Relaxed surfaces of LaCoPO (P4/nmm)

Miller indices refer to the conventional cell with roughly a = 4.0 Å, c = 8.3 Å. A slab's termination, or an adsorbate's site, needn't be the most stable one. Unless it was free, the lattice is the bulk crystal's, which may come from another functional.

A (111) slab (8 Co, 8 La, 8 O and 8 P atoms, net moment 5.6 μB), relaxed in RPBE with the first 13 atoms held:
32
Lattice="5.6397 0 0 2.8199 8.9822 0 0 0 25.9465" pbc="T T F"
La 5.64 3.938 10.9
P 2.82 5.762 11.503
O 1.41 2.278 11.836
O 4.23 2.278 11.836
P 5.64 7.777 12.169
La 5.64 0.617 12.772
Co 4.23 6.326 13.175
Co 7.05 6.326 13.175
La 2.82 3.053 13.577
P 5.64 4.876 14.18
O 1.41 1.393 14.513
O 4.23 1.393 14.513
P 2.82 6.891 14.846
Co 4.222 8.014 8.172
Co 7.057 8.014 8.172
La 2.82 4.954 8.393
P 5.64 6.593 8.9
O 1.476 3.413 9.138
O 4.164 3.413 9.138
P 2.82 8.701 9.631
La 2.82 1.694 9.972
Co 4.231 7.186 10.607
Co 7.049 7.186 10.607
La 5.64 8.705 15.511
Co 4.234 5.441 15.808
Co 7.045 5.441 15.808
La 5.64 2.011 16.324
P 2.82 4.04 16.7
O 1.333 0.29 17.235
O 4.307 0.29 17.235
P 5.64 6.026 17.384
La 2.82 7.681 17.873

A (111) slab (8 Co, 8 La, 8 O and 8 P atoms, net moment 5.5 μB), relaxed in RPBE with the first 16 atoms held:
32
Lattice="5.6397 0 0 2.8199 8.9822 0 0 0 25.9465" pbc="T T F"
Co 4.222 8.014 6.922
Co 7.057 8.014 6.922
La 2.82 4.954 7.143
P 5.64 6.593 7.65
O 1.476 3.413 7.888
O 4.164 3.413 7.888
P 2.82 8.701 8.381
La 2.82 1.694 8.722
Co 4.231 7.186 9.357
Co 7.049 7.186 9.357
La 5.64 3.938 9.65
P 2.82 5.762 10.253
O 1.41 2.278 10.586
O 4.23 2.278 10.586
P 5.64 7.777 10.919
La 5.64 0.617 11.522
Co 4.233 6.328 11.892
Co 7.047 6.328 11.892
La 2.82 2.99 12.359
P 5.64 4.832 12.799
O 1.392 1.362 13.363
O 4.248 1.362 13.363
P 2.82 6.916 13.532
La 5.64 8.662 14.298
Co 4.238 5.422 14.451
Co 7.041 5.422 14.451
La 5.64 1.946 15.157
P 2.82 4.076 15.426
O 1.333 0.202 16.04
O 4.307 0.202 16.04
P 5.64 5.919 16.057
La 2.82 7.571 16.617

A (111) slab (8 Co, 8 La, 8 O and 8 P atoms, net moment 5.6 μB), relaxed in RPBE with the first 16 atoms held:
32
Lattice="5.6397 0 0 2.8199 8.9822 0 0 0 25.9465" pbc="T T F"
La 2.82 7.681 6.823
P 5.64 6.026 7.313
O 1.333 0.29 7.462
O 4.307 0.29 7.462
P 2.82 4.04 7.997
La 5.64 2.011 8.373
Co 4.234 5.441 8.889
Co 7.045 5.441 8.889
La 5.64 8.705 9.185
P 2.82 6.891 9.85
O 1.41 1.393 10.183
O 4.23 1.393 10.183
P 5.64 4.876 10.516
La 2.82 3.053 11.119
Co 4.23 6.326 11.522
Co 7.05 6.326 11.522
La 5.64 0.701 11.977
P 5.64 7.807 12.42
O 1.423 2.321 12.951
O 4.217 2.321 12.951
P 2.82 5.742 13.154
La 5.64 3.979 13.929
Co 4.236 7.208 14.026
Co 7.044 7.208 14.026
La 2.82 1.739 14.799
P 2.82 8.703 15.02
O 1.481 3.463 15.658
O 4.159 3.463 15.658
P 5.64 6.639 15.739
La 2.82 5.035 16.354
Co 4.218 8.04 16.486
Co 7.062 8.04 16.486

A (111) slab with N added as an adsorbate (16 Co, 16 La, 1 N, 16 O and 16 P atoms, net moment 8.5 μB), relaxed in RPBE with the first 32 atoms held:
65
Lattice="2.8199 8.9822 0 -11.2794 0 0 0 0 25.9465" pbc="T T F"
La -8.46 7.681 6.823
La -2.82 7.681 6.823
P -5.64 6.026 7.313
P 0 6.026 7.313
O -9.947 0.29 7.462
O -6.972 0.29 7.462
O -4.307 0.29 7.462
O -1.333 0.29 7.462
P -8.46 4.04 7.997
P -2.82 4.04 7.997
La -5.64 2.011 8.373
La 0 2.011 8.373
Co -7.045 5.441 8.889
Co -4.234 5.441 8.889
Co -1.405 5.441 8.889
Co 1.405 5.441 8.889
La -5.64 8.705 9.185
La 0 8.705 9.185
P -8.46 6.891 9.85
P -2.82 6.891 9.85
O -9.869 1.393 10.183
O -7.05 1.393 10.183
O -4.23 1.393 10.183
O -1.41 1.393 10.183
P -5.64 4.876 10.516
P 0 4.876 10.516
La -8.46 3.053 11.119
La -2.82 3.053 11.119
Co -7.05 6.326 11.522
Co -4.23 6.326 11.522
Co -1.41 6.326 11.522
Co 1.41 6.326 11.522
La -5.638 0.7 11.975
La -0.001 0.708 11.965
P -5.643 7.805 12.424
P 0.003 7.806 12.422
O -9.854 2.324 12.933
O -7.062 2.311 12.944
O -1.425 2.332 12.946
O -4.217 2.318 12.958
P -8.46 5.727 13.16
P -2.819 5.742 13.156
La 0.016 3.966 13.944
La -5.655 3.958 13.955
Co -7.063 7.215 14.025
Co -4.235 7.21 14.024
Co -1.402 7.211 14.023
Co 1.421 7.216 14.024
La -8.465 1.685 14.779
La -2.814 1.736 14.794
P -8.462 8.761 14.928
P -2.816 8.699 15.031
O -9.813 3.369 15.665
O -7.11 3.367 15.672
O -4.154 3.455 15.667
O -1.48 3.458 15.66
P -5.645 6.643 15.734
P 0.006 6.642 15.732
La -2.817 5.025 16.362
La -8.463 4.894 16.485
Co -7.264 7.866 16.509
Co 1.618 7.87 16.509
Co -4.212 8.022 16.488
Co -1.415 8.03 16.485
N -8.463 7.305 17.616

A (111) slab with O added as an adsorbate (16 Co, 16 La, 17 O and 16 P atoms, net moment 8.8 μB), relaxed in RPBE with the first 32 atoms held:
65
Lattice="2.8199 8.9822 0 -11.2794 0 0 0 0 25.9465" pbc="T T F"
La -8.46 7.681 6.823
La -2.82 7.681 6.823
P -5.64 6.026 7.313
P 0 6.026 7.313
O -9.947 0.29 7.462
O -6.972 0.29 7.462
O -4.307 0.29 7.462
O -1.333 0.29 7.462
P -8.46 4.04 7.997
P -2.82 4.04 7.997
La -5.64 2.011 8.373
La 0 2.011 8.373
Co -7.045 5.441 8.889
Co -4.234 5.441 8.889
Co -1.405 5.441 8.889
Co 1.405 5.441 8.889
La -5.64 8.705 9.185
La 0 8.705 9.185
P -8.46 6.891 9.85
P -2.82 6.891 9.85
O -9.869 1.393 10.183
O -7.05 1.393 10.183
O -4.23 1.393 10.183
O -1.41 1.393 10.183
P -5.64 4.876 10.516
P 0 4.876 10.516
La -8.46 3.053 11.119
La -2.82 3.053 11.119
Co -7.05 6.326 11.522
Co -4.23 6.326 11.522
Co -1.41 6.326 11.522
Co 1.41 6.326 11.522
La -5.639 0.693 11.958
La -0.001 0.693 11.968
P -5.64 7.81 12.414
P 0.002 7.809 12.425
O -4.215 2.303 12.944
O -1.424 2.31 12.943
O -9.857 2.312 12.952
O -7.063 2.306 12.951
P -8.457 5.723 13.148
P -2.823 5.727 13.156
La -5.626 3.942 13.95
La -0.015 3.953 13.944
Co -7.041 7.195 14.012
Co -4.239 7.203 14.037
Co -1.416 7.198 14.035
Co 1.417 7.194 14.017
La -8.467 1.716 14.781
La -2.814 1.686 14.784
P -8.452 8.688 15.009
P -2.822 8.692 14.952
O -9.801 3.432 15.659
O -7.124 3.423 15.665
O -4.169 3.364 15.674
O -1.466 3.37 15.668
P -5.659 6.603 15.72
P 0.015 6.632 15.725
La -8.463 4.996 16.363
La -2.816 4.913 16.473
Co -4.051 7.804 16.529
Co -1.608 7.812 16.527
Co -7.074 8 16.48
Co 1.459 8 16.483
O -2.831 7.194 17.727
